Relaxed structures from a DFT study of the gas-phase ligand exchange Co(CH2CHCH2)(CO)3 + Si2H6 → CoH(CO)3 + CH2CHCH2SiH2SiH3

They can include metastable forms and fragments. Learned potentials proposed many of the starting structures.

A free molecule (3 C, 10 H and 2 Si atoms, singlet), relaxed in ωB97X-D3(BJ):
15
pbc="F F F"
C -1.539 0.393 -1.493
H -0.809 0.186 -2.284
H -2.273 1.181 -1.684
C -1.534 -0.291 -0.345
H -2.283 -0.043 0.419
C -0.532 -1.345 0.031
H 0.009 -1.705 -0.859
H -1.022 -2.213 0.5
Si 0.733 -0.624 1.232
H 0.059 -0.255 2.51
H 1.781 -1.635 1.546
Si 1.687 1.274 0.272
H 2.95 1.637 0.973
H 2.009 1.004 -1.157
H 0.764 2.437 0.34

The products' complex (6 C, 1 Co, 11 H, 3 O and 2 Si atoms, singlet), relaxed in ωB97X-D3(BJ):
23
pbc="F F F"
Co 0.96 -1.17 0.368
C 0.261 1.384 -1.201
H 0.874 2.021 -0.541
H 0.295 1.88 -2.19
C 0.895 0.015 -1.351
H 1.921 0.051 -1.738
C 0.186 -1.172 -1.556
H 0.638 -1.992 -2.12
H -0.906 -1.176 -1.531
C 0.014 -2.505 1.09
O -0.653 -3.301 1.559
C 1.695 0.023 1.474
O 2.117 0.823 2.168
C 2.47 -2.087 -0.079
O 3.41 -2.663 -0.358
Si -1.926 1.341 1.669
H -3.038 2.261 2.041
H -0.724 1.736 2.45
H -2.323 -0.036 2.062
Si -1.53 1.539 -0.625
H -0.259 -0.474 0.781
H -1.961 2.912 -1.016
H -2.416 0.59 -1.356
